Relaxed crystal structures

Mg4TeSe2S (I-42m), relaxed in r2SCAN:
{"group": "I-42m", "cell": {"a": 6.016, "c": 11.935}, "sites": [["Mg", "8i", 0.2712, 0.2712, 0.1273], ["Te", "2a", 0, 0, 0], ["S", "2b", 0, 0, 0.5], ["Se", "4d", 0, 0.5, 0.25]]}

HgCdSeS (Cc), relaxed in r2SCAN:
{"group": "Cc", "cell": {"a": 8.523, "b": 8.522, "c": 7.386, "beta": 125.25}, "sites": [["Hg", "4a", 0.993, 0.1317, 0], ["Cd", "4a", 0.0074, 0.3829, 0.4996], ["Se", "4a", 0.1265, 0.1269, 0.7497], ["S", "4a", 0.1232, 0.3766, 0.2498]]}
